Relaxed structures: I4/mmm La2BiO2(101) on Fm-3m ZrO2(111)

3 cells of La2BiO2(101) on 8 of ZrO2(111), with [13-1] along [2-31]; the film is strained by +2.2% and −2.2% in the plane and −0.1% along its normal. The learned potential PET-MAD placed the film on the substrate, for up to three pairs of terminations. DFT then relaxed up to 6 Å on each side of the interface, with the rest of the substrate held and the rest of the film rigid, and the same atoms of each slab alone.

The interface (9 Bi, 18 La, 130 O and 56 Zr atoms), relaxed in r2SCAN+rVV10:
213
Lattice="-1.7963 9.3339 0 -8.9815 -3.1113 0 0 0 44.8" pbc="T T F"
O -8.979 -1.037 6.949
O -5.386 -1.037 6.949
O -7.182 2.074 6.949
O -3.59 2.074 6.949
O -8.979 5.186 6.949
O -5.386 5.186 6.949
O -1.793 5.186 6.949
O -3.59 8.297 6.949
Zr -7.187 -0.008 7.743
Zr -3.594 -0.008 7.743
Zr -8.983 3.103 7.743
Zr -5.391 3.103 7.743
Zr -1.798 3.103 7.743
Zr -7.187 6.214 7.743
Zr -3.594 6.214 7.743
Zr -1.798 9.326 7.743
O -7.183 -2.076 8.483
O -8.979 1.035 8.483
O -5.387 1.035 8.483
O -1.794 1.035 8.483
O -7.183 4.146 8.483
O -3.591 4.146 8.483
O -5.387 7.258 8.483
O -1.794 7.258 8.483
O -7.184 -0.002 9.89
O -3.592 -0.002 9.89
O -8.981 3.109 9.89
O -5.388 3.109 9.89
O -1.796 3.109 9.89
O -7.184 6.221 9.89
O -3.592 6.221 9.89
O -1.796 9.332 9.89
Zr -7.19 -2.076 10.636
Zr -8.986 1.035 10.636
Zr -5.393 1.035 10.636
Zr -1.801 1.035 10.636
Zr -7.19 4.146 10.636
Zr -3.597 4.146 10.636
Zr -5.393 7.257 10.636
Zr -1.801 7.257 10.636
O -8.981 -1.039 11.365
O -5.388 -1.039 11.365
O -7.184 2.073 11.365
O -3.592 2.072 11.365
O -8.981 5.184 11.365
O -5.388 5.184 11.365
O -1.796 5.184 11.365
O -3.592 8.295 11.365
O -7.185 -2.074 12.835
O -8.981 1.037 12.835
O -5.389 1.037 12.835
O -1.796 1.037 12.835
O -7.185 4.148 12.835
O -3.593 4.148 12.835
O -5.389 7.26 12.835
O -1.796 7.26 12.835
Zr -8.981 -1.037 13.568
Zr -5.389 -1.037 13.568
Zr -7.185 2.074 13.568
Zr -3.593 2.074 13.568
Zr -8.981 5.186 13.568
Zr -5.389 5.186 13.568
Zr -1.796 5.186 13.568
Zr -3.593 8.297 13.568
O -7.185 0 14.302
O -3.593 0 14.302
O 0 0 14.302
O -8.981 3.111 14.302
O -5.389 3.111 14.302
O -1.796 3.111 14.302
O -7.185 6.223 14.302
O -3.593 6.223 14.302
O -8.981 -1.037 15.768
O -5.389 -1.037 15.768
O -7.185 2.074 15.768
O -3.593 2.074 15.768
O -8.981 5.186 15.768
O -5.389 5.186 15.768
O -1.796 5.186 15.768
O -3.593 8.297 15.768
Zr -7.185 0 16.502
Zr -3.593 0 16.502
Zr 0 0 16.502
Zr -8.981 3.111 16.502
Zr -5.389 3.111 16.502
Zr -1.796 3.111 16.502
Zr -7.185 6.223 16.502
Zr -3.593 6.223 16.502
O -7.185 -2.074 17.235
O -8.981 1.037 17.235
O -5.389 1.037 17.235
O -1.796 1.037 17.235
O -7.185 4.148 17.235
O -3.593 4.148 17.235
O -5.389 7.26 17.235
O -1.796 7.26 17.235
O -7.185 0 18.702
O -3.593 0 18.702
O 0 0 18.702
O -8.981 3.111 18.702
O -5.389 3.111 18.702
O -1.796 3.111 18.702
O -7.185 6.223 18.702
O -3.593 6.223 18.702
Zr -7.185 -2.074 19.435
Zr -8.981 1.037 19.435
Zr -5.389 1.037 19.435
Zr -1.796 1.037 19.435
Zr -7.185 4.148 19.435
Zr -3.593 4.148 19.435
Zr -5.389 7.26 19.435
Zr -1.796 7.26 19.435
O -8.981 -1.037 20.168
O -5.389 -1.037 20.168
O -7.185 2.074 20.168
O -3.593 2.074 20.168
O -8.981 5.186 20.168
O -5.389 5.186 20.168
O -1.796 5.186 20.168
O -3.593 8.297 20.168
O -1.802 1.055 21.544
O -7.295 4.229 21.635
O -5.447 7.291 21.62
O -7.134 -2.115 21.726
O -5.37 0.878 21.701
O -8.999 1.059 21.65
O -3.475 4.276 21.718
O -1.76 7.205 21.665
Zr -3.624 2.097 22.341
Zr -1.707 5.175 22.323
Zr -3.599 8.336 22.283
Zr -9.015 -1.157 22.431
Zr -5.353 -1.084 22.397
Zr -7.139 2.089 22.393
Zr -8.981 5.181 22.415
Zr -5.364 5.164 22.45
O -5.4 3.114 22.544
O -0.143 -0.047 23.108
O -1.759 2.982 23.122
O -7.289 -0.042 23.183
O -3.403 0.086 23.204
O -8.879 3.125 23.216
O -7.117 6.157 23.277
O -3.744 6.516 23.291
O -1.863 5.183 24.386
O -5.26 -0.989 24.544
O -3.876 2.259 24.473
O -5.139 4.814 24.521
O -6.909 2.075 24.55
O -9.045 -1.193 24.748
O -9.081 5.285 24.65
Zr -7.16 0.02 25.236
Zr -1.748 3.215 25.178
Zr -3.665 0.354 25.301
Zr -8.967 3.145 25.272
O -3.762 8.438 25.263
Zr -7.262 6.249 25.364
Zr -3.615 6.188 25.352
Zr -1.861 9.201 25.647
Zr -5.408 3.1 25.775
O -8.954 1.11 25.989
O -7.23 4.13 26.067
O -1.703 7.026 26.133
O -6.957 -1.879 26.225
O -5.444 0.888 26.304
O -3.201 4.37 26.339
O -2.43 1.688 26.415
O -5.51 6.571 26.411
O -0.409 0.24 27.499
O -5.072 3.191 27.775
O -8.246 5.409 28.21
La -2.626 3.276 28.417
La -7.537 -2.011 28.642
La -6.037 5.299 28.559
La -1.9 -0.392 29.611
La -5.704 1.624 29.624
O -3.295 1.566 29.693
La -9.209 3.797 29.671
O -6.875 3.619 29.945
O -10.403 5.799 30.047
Bi -8.883 0.392 30.595
Bi -3.394 5.6 30.701
Bi -5.052 -1.656 30.859
O -1.726 0.141 31.801
O -5.302 2.165 31.798
O -8.887 4.279 31.875
La -2.973 2.094 32.229
La -6.542 4.193 32.281
La -10.12 6.299 32.337
La -6.215 0.622 33.45
La -9.808 2.696 33.45
La -4.419 7.882 33.45
O -3.859 0.545 33.712
O -7.452 2.619 33.712
O -2.063 7.804 33.712
Bi -9.356 -0.676 34.917
Bi -3.967 4.509 34.917
Bi -7.559 6.583 34.917
O -5.91 1.145 35.703
O -9.503 3.219 35.703
O -4.114 8.404 35.703
La -3.538 1.112 36.03
La -7.13 3.186 36.03
La -1.741 8.372 36.03
La -6.588 -0.025 37.584
La -1.199 5.161 37.584
La -4.792 7.235 37.584
O -4.306 -0.222 37.727
O -7.899 1.852 37.727
O -2.51 7.038 37.727
Bi -0.765 1.769 37.837
Bi -4.357 3.843 37.837
Bi -7.95 5.917 37.837

The strained slab of I4/mmm La2BiO2(101) alone (9 Bi, 18 La and 18 O atoms), relaxed in r2SCAN+rVV10:
45
Lattice="-1.7963 9.3339 0 -8.9815 -3.1113 0 0 0 23.04" pbc="T T F"
O -1.24 1.099 6.596
O -4.829 3.172 6.597
O -8.422 5.248 6.598
La -7.928 -2.189 7.004
La -2.538 2.994 7.005
La -6.129 5.069 7.005
La -2.104 -0.402 8.272
La -5.697 1.673 8.272
La -9.289 3.747 8.27
O -3.345 1.596 8.52
O -6.939 3.668 8.518
O -10.532 5.742 8.518
Bi -5.254 -1.708 9.187
Bi -8.838 0.363 9.183
Bi -3.462 5.556 9.184
O -1.785 0.151 10.46
O -5.377 2.225 10.461
O -8.972 4.296 10.459
La -3.026 2.152 10.894
La -6.618 4.228 10.893
La -10.21 6.301 10.892
La -6.293 0.647 12.056
La -9.885 2.721 12.056
La -4.497 7.907 12.056
O -3.937 0.569 12.319
O -7.529 2.643 12.319
O -2.141 7.829 12.319
Bi -9.433 -0.651 13.523
Bi -4.044 4.534 13.523
Bi -7.637 6.608 13.523
O -5.988 1.169 14.309
O -9.58 3.244 14.309
O -4.191 8.429 14.309
La -3.615 1.137 14.636
La -7.207 3.211 14.636
La -1.819 8.396 14.636
La -6.665 0 16.191
La -1.276 5.186 16.191
La -4.869 7.26 16.191
O -4.383 -0.197 16.333
O -7.976 1.877 16.333
O -2.587 7.063 16.333
Bi -0.842 1.794 16.444
Bi -4.435 3.868 16.444
Bi -8.027 5.942 16.444

The interface (9 Bi, 18 La, 130 O and 56 Zr atoms), relaxed in r2SCAN+rVV10:
213
Lattice="-1.7963 9.3339 0 -8.9815 -3.1113 0 0 0 44.8" pbc="T T F"
O -8.979 -1.037 6.516
O -5.386 -1.037 6.516
O -7.182 2.074 6.516
O -3.59 2.074 6.516
O -8.979 5.186 6.516
O -5.386 5.186 6.516
O -1.793 5.186 6.516
O -3.59 8.297 6.516
Zr -7.187 -0.008 7.31
Zr -3.594 -0.008 7.31
Zr -8.983 3.103 7.31
Zr -5.391 3.103 7.31
Zr -1.798 3.103 7.31
Zr -7.187 6.214 7.31
Zr -3.594 6.214 7.31
Zr -1.798 9.326 7.31
O -7.183 -2.076 8.05
O -8.979 1.035 8.05
O -5.387 1.035 8.05
O -1.794 1.035 8.05
O -7.183 4.146 8.05
O -3.591 4.146 8.05
O -5.387 7.258 8.05
O -1.794 7.258 8.05
O -7.184 -0.002 9.457
O -3.592 -0.002 9.457
O -8.981 3.109 9.457
O -5.388 3.109 9.457
O -1.796 3.109 9.457
O -7.184 6.221 9.457
O -3.592 6.221 9.457
O -1.796 9.332 9.457
Zr -7.19 -2.076 10.203
Zr -8.986 1.035 10.203
Zr -5.393 1.035 10.203
Zr -1.801 1.035 10.203
Zr -7.19 4.146 10.203
Zr -3.597 4.146 10.203
Zr -5.393 7.257 10.203
Zr -1.801 7.257 10.203
O -8.981 -1.039 10.932
O -5.388 -1.039 10.932
O -7.184 2.073 10.932
O -3.592 2.072 10.932
O -8.981 5.184 10.932
O -5.388 5.184 10.932
O -1.796 5.184 10.932
O -3.592 8.295 10.932
O -7.185 -2.074 12.402
O -8.981 1.037 12.402
O -5.389 1.037 12.402
O -1.796 1.037 12.402
O -7.185 4.148 12.402
O -3.593 4.148 12.402
O -5.389 7.26 12.402
O -1.796 7.26 12.402
Zr -8.981 -1.037 13.135
Zr -5.389 -1.037 13.135
Zr -7.185 2.074 13.135
Zr -3.593 2.074 13.135
Zr -8.981 5.186 13.135
Zr -5.389 5.186 13.135
Zr -1.796 5.186 13.135
Zr -3.593 8.297 13.135
O -7.185 0 13.868
O -3.593 0 13.868
O 0 0 13.868
O -8.981 3.111 13.868
O -5.389 3.111 13.868
O -1.796 3.111 13.868
O -7.185 6.223 13.868
O -3.593 6.223 13.868
O -8.981 -1.037 15.335
O -5.389 -1.037 15.335
O -7.185 2.074 15.335
O -3.593 2.074 15.335
O -8.981 5.186 15.335
O -5.389 5.186 15.335
O -1.796 5.186 15.335
O -3.593 8.297 15.335
Zr -7.185 0 16.069
Zr -3.593 0 16.069
Zr 0 0 16.069
Zr -8.981 3.111 16.069
Zr -5.389 3.111 16.069
Zr -1.796 3.111 16.069
Zr -7.185 6.223 16.069
Zr -3.593 6.223 16.069
O -7.185 -2.074 16.802
O -8.981 1.037 16.802
O -5.389 1.037 16.802
O -1.796 1.037 16.802
O -7.185 4.148 16.802
O -3.593 4.148 16.802
O -5.389 7.26 16.802
O -1.796 7.26 16.802
O -7.185 0 18.268
O -3.593 0 18.268
O 0 0 18.268
O -8.981 3.111 18.268
O -5.389 3.111 18.268
O -1.796 3.111 18.268
O -7.185 6.223 18.268
O -3.593 6.223 18.268
Zr -7.185 -2.074 19.002
Zr -8.981 1.037 19.002
Zr -5.389 1.037 19.002
Zr -1.796 1.037 19.002
Zr -7.185 4.148 19.002
Zr -3.593 4.148 19.002
Zr -5.389 7.26 19.002
Zr -1.796 7.26 19.002
O -8.981 -1.037 19.735
O -5.389 -1.037 19.735
O -7.185 2.074 19.735
O -3.593 2.074 19.735
O -8.981 5.186 19.735
O -5.389 5.186 19.735
O -1.796 5.186 19.735
O -3.593 8.297 19.735
O -7.115 -2.017 21.203
O -8.989 1.053 21.205
O -1.849 1.113 21.183
O -7.157 4.139 21.224
O -3.576 4.14 21.195
O -5.441 7.242 21.19
O -1.786 7.194 21.181
O -5.394 0.999 21.286
Zr -7.216 2.072 21.933
Zr -9.02 5.23 21.948
Zr -5.387 5.173 21.89
Zr -1.787 5.201 21.899
Zr -3.529 8.305 21.913
Zr -9.003 -1.089 21.991
Zr -5.378 -1.041 21.964
Zr -3.573 2.045 21.975
O -0.012 0.013 22.355
O -3.642 6.231 22.636
O -3.44 -0.06 22.694
O -8.98 3.138 22.659
O -5.302 3.097 22.693
O -7.205 6.25 22.734
O -7.322 -0.056 22.787
O -1.812 3.173 22.753
O -7.149 2.119 24.01
O -5.321 -0.845 24.134
O -5.412 5.161 24.053
O -9.128 5.272 24.058
O -1.83 5.331 24.133
O -3.344 8.227 24.161
O -9.236 -1.262 24.282
O -3.567 1.929 24.267
Zr -3.741 6.124 24.746
Zr -3.356 -0.157 24.823
Zr -5.394 3.059 24.8
Zr -8.931 3.206 24.784
Zr -1.762 3.31 24.844
Zr -7.229 6.246 24.811
Zr -7.205 0.038 24.888
Zr -10.735 6.182 25.401
O -8.985 1.082 25.475
O -7.224 4.224 25.523
O -3.619 4.184 25.526
O -5.38 7.193 25.549
O -7.073 -2.004 25.577
O -5.803 1.272 25.89
O -10.286 4.194 26.027
O -1.894 0.446 26.124
Bi -7.912 -1.92 28.203
La -5.983 1.712 28.334
O -8.276 2.096 28.335
Bi -3.079 3.463 28.293
O -4.472 -0.051 28.376
Bi -6.13 5.113 28.431
La -9.482 4.046 28.457
O -2.784 7.5 28.499
La -2.207 0.09 28.613
La -5.248 -1.326 30.106
La -8.998 0.812 30.068
La -3.493 6.161 30.176
O -6.583 0.705 30.369
O -10.099 2.906 30.438
O -4.723 8.149 30.519
Bi -8.484 -2.564 31.259
Bi -3.152 2.662 31.262
Bi -6.61 4.629 31.341
O -4.982 -0.666 32.426
O -8.596 1.394 32.386
O -3.15 6.667 32.495
La -6.229 1.331 32.561
La -9.771 3.456 32.646
La -2.604 -0.648 32.703
La -9.461 -0.117 33.879
La -4.072 5.069 33.879
La -7.665 7.143 33.879
O -7.1 -0.18 34.286
O -1.711 5.005 34.286
O -5.303 7.079 34.286
Bi -3.66 1.625 35.611
Bi -7.252 3.699 35.611
Bi -1.864 8.885 35.611
O -5.553 -1.646 36.232
O -9.146 0.428 36.232
O -3.757 5.614 36.232
La -6.795 0.354 36.491
La -1.406 5.539 36.491
La -4.998 7.613 36.491
La -0.97 2.149 37.749
La -4.563 4.223 37.749
La -8.155 6.298 37.749
O -7.653 -1.139 38.159
O -2.264 4.047 38.159
O -5.857 6.121 38.159

The strained slab of I4/mmm La2BiO2(101) alone (9 Bi, 18 La and 18 O atoms), relaxed in r2SCAN+rVV10:
45
Lattice="-1.7963 9.3339 0 -8.9815 -3.1113 0 0 0 23.04" pbc="T T F"
Bi -7.949 -1.555 6.629
O -4.391 0.239 6.711
La -5.931 1.941 6.66
O -8.175 2.423 6.711
Bi -2.993 3.701 6.67
Bi -5.877 5.365 6.67
O -2.572 7.761 6.818
La -2.109 0.284 6.975
La -9.278 4.421 6.974
La -5.178 -1.049 8.445
La -8.898 1.098 8.445
La -3.345 6.421 8.531
O -6.44 1.059 8.703
O -2.798 -0.909 8.823
O -9.966 3.229 8.823
Bi -8.357 -2.261 9.645
Bi -3.047 2.94 9.617
Bi -6.509 4.939 9.617
O -4.868 -0.377 10.748
O -8.471 1.703 10.748
O -3.035 6.958 10.836
La -6.106 1.639 10.92
La -2.495 -0.36 11.042
La -9.642 3.766 11.042
La -5.757 -1.901 12.219
La -9.349 0.173 12.219
La -3.96 5.358 12.219
O -6.988 0.109 12.627
O -1.599 5.295 12.627
O -5.192 7.369 12.627
Bi -3.548 1.915 13.951
Bi -7.141 3.989 13.951
Bi -10.733 6.063 13.951
O -5.441 -1.356 14.572
O -9.034 0.718 14.572
O -3.645 5.904 14.572
La -6.683 0.643 14.832
La -1.294 5.829 14.832
La -4.887 7.903 14.832
La -0.858 2.439 16.089
La -4.451 4.513 16.089
La -8.044 6.587 16.089
O -7.541 -0.849 16.5
O -2.152 4.336 16.5
O -5.745 6.411 16.5
